Relaxed structures: P42/mnm GeO2(100) on P42/ncm AuI(001)

3 cells of GeO2(100) on 2 of AuI(001), with [010] along [100]; the film is strained by −0.8% and −2.8% in the plane and +1.9% along its normal. The learned potential PET-MAD placed the film on the substrate, for up to three pairs of terminations. DFT then relaxed up to 6 Å on each side of the interface, with the rest of the substrate held and the rest of the film rigid, and the same atoms of each slab alone.

The interface (12 Au, 24 Ge, 12 I and 48 O atoms), relaxed in r2SCAN+rVV10:
96
Lattice="4.2777 0 0 0 8.5554 0 0 0 51.84" pbc="T T F"
I 0 2.143 6.629
I 0 6.42 6.629
Au 1.066 1.072 8.793
Au 3.212 3.21 8.795
Au 1.066 5.349 8.793
Au 3.212 7.488 8.795
I 2.139 0 10.954
I 2.139 4.278 10.954
I 0 2.139 13.662
I 0 6.417 13.662
Au 3.208 1.069 15.808
Au 1.069 3.208 15.808
Au 3.208 5.347 15.808
Au 1.069 7.486 15.808
I 2.139 0 17.954
I 2.139 4.278 17.954
I 4.258 2.145 20.678
I 4.264 6.416 20.683
Au 1.048 1.08 22.83
Au 3.196 3.208 22.834
Au 1.042 5.355 22.842
Au 3.205 7.497 22.829
I 2.156 0.05 24.97
I 2.154 4.314 24.978
O 4.078 2.417 27.572
O 4.083 5.275 27.581
O 4.068 8.118 27.593
Ge 0.359 0.994 28.537
Ge 0.364 3.843 28.532
Ge 0.365 6.696 28.545
O 1.446 2.418 29.286
O 1.449 5.269 29.29
O 1.448 8.123 29.288
O 3.518 0.994 29.986
O 3.518 3.843 29.981
O 3.519 6.696 29.989
Ge 2.579 2.419 30.77
Ge 2.58 5.269 30.771
Ge 2.578 8.122 30.772
O 1.699 0.993 31.594
O 1.701 3.844 31.594
O 1.699 6.696 31.595
O 3.836 2.418 32.188
O 3.836 5.269 32.188
O 3.836 8.122 32.188
Ge 0.437 0.991 33.013
Ge 0.437 3.843 33.013
Ge 0.437 6.695 33.013
O 1.296 2.421 33.86
O 1.296 5.272 33.86
O 1.296 8.124 33.86
O 3.435 0.995 34.409
O 3.435 3.847 34.409
O 3.435 6.699 34.409
Ge 2.576 2.417 35.255
Ge 2.576 5.269 35.255
Ge 2.576 8.121 35.255
O 1.716 0.989 36.102
O 1.716 3.841 36.102
O 1.716 6.693 36.102
O 3.855 2.415 36.653
O 3.855 5.267 36.653
O 3.855 8.119 36.653
Ge 0.437 0.991 37.498
Ge 0.437 3.843 37.498
Ge 0.437 6.695 37.498
O 1.296 2.421 38.345
O 1.296 5.272 38.345
O 1.296 8.124 38.345
O 3.435 0.995 38.895
O 3.435 3.847 38.895
O 3.435 6.699 38.895
Ge 2.576 2.417 39.741
Ge 2.576 5.269 39.741
Ge 2.576 8.121 39.741
O 1.703 0.992 40.571
O 1.703 3.844 40.571
O 1.703 6.695 40.571
O 3.844 2.418 41.159
O 3.844 5.27 41.159
O 3.844 8.122 41.159
Ge 0.441 0.991 41.984
Ge 0.441 3.843 41.984
Ge 0.441 6.695 41.984
O 1.379 2.418 42.774
O 1.379 5.269 42.774
O 1.379 8.121 42.774
O 3.587 0.992 43.465
O 3.587 3.844 43.465
O 3.587 6.696 43.465
Ge 2.504 2.416 44.221
Ge 2.504 5.268 44.221
Ge 2.504 8.12 44.221
O 1.96 0.991 45.189
O 1.96 3.842 45.189
O 1.96 6.694 45.189

The strained slab of P42/mnm GeO2(100) alone (24 Ge and 48 O atoms), relaxed in r2SCAN+rVV10:
72
Lattice="4.2777 0 0 0 8.5554 0 0 0 30.72" pbc="T T F"
O 4.07 2.418 6.558
O 4.07 5.27 6.558
O 4.069 8.121 6.558
Ge 0.343 0.992 7.52
Ge 0.343 3.844 7.52
Ge 0.343 6.696 7.52
O 1.426 2.418 8.276
O 1.426 5.27 8.276
O 1.426 8.122 8.276
O 3.498 0.993 8.967
O 3.498 3.845 8.966
O 3.499 6.697 8.967
Ge 2.559 2.419 9.754
Ge 2.559 5.271 9.754
Ge 2.559 8.123 9.754
O 1.683 0.993 10.581
O 1.683 3.845 10.581
O 1.683 6.697 10.581
O 3.818 2.419 11.171
O 3.819 5.271 11.17
O 3.818 8.123 11.17
Ge 0.418 0.993 11.996
Ge 0.418 3.844 11.996
Ge 0.418 6.696 11.996
O 1.277 2.422 12.843
O 1.277 5.274 12.843
O 1.277 8.126 12.843
O 3.416 0.996 13.393
O 3.416 3.848 13.393
O 3.416 6.7 13.393
Ge 2.557 2.418 14.239
Ge 2.557 5.27 14.239
Ge 2.557 8.122 14.239
O 1.697 0.991 15.086
O 1.697 3.842 15.086
O 1.697 6.694 15.086
O 3.836 2.417 15.636
O 3.836 5.268 15.636
O 3.836 8.12 15.636
Ge 0.418 0.993 16.482
Ge 0.418 3.844 16.482
Ge 0.418 6.696 16.482
O 1.277 2.422 17.329
O 1.277 5.274 17.329
O 1.277 8.126 17.329
O 3.416 0.996 17.878
O 3.416 3.848 17.878
O 3.416 6.7 17.878
Ge 2.557 2.418 18.724
Ge 2.557 5.27 18.724
Ge 2.557 8.122 18.724
O 1.684 0.993 19.555
O 1.684 3.845 19.555
O 1.684 6.697 19.555
O 3.825 2.419 20.143
O 3.825 5.271 20.143
O 3.825 8.123 20.143
Ge 0.421 0.993 20.968
Ge 0.421 3.844 20.968
Ge 0.421 6.696 20.968
O 1.36 2.419 21.758
O 1.36 5.271 21.758
O 1.36 8.123 21.758
O 3.567 0.993 22.449
O 3.567 3.845 22.449
O 3.567 6.697 22.449
Ge 2.485 2.417 23.204
Ge 2.485 5.269 23.204
Ge 2.485 8.121 23.204
O 1.941 0.992 24.173
O 1.941 3.844 24.173
O 1.941 6.696 24.173
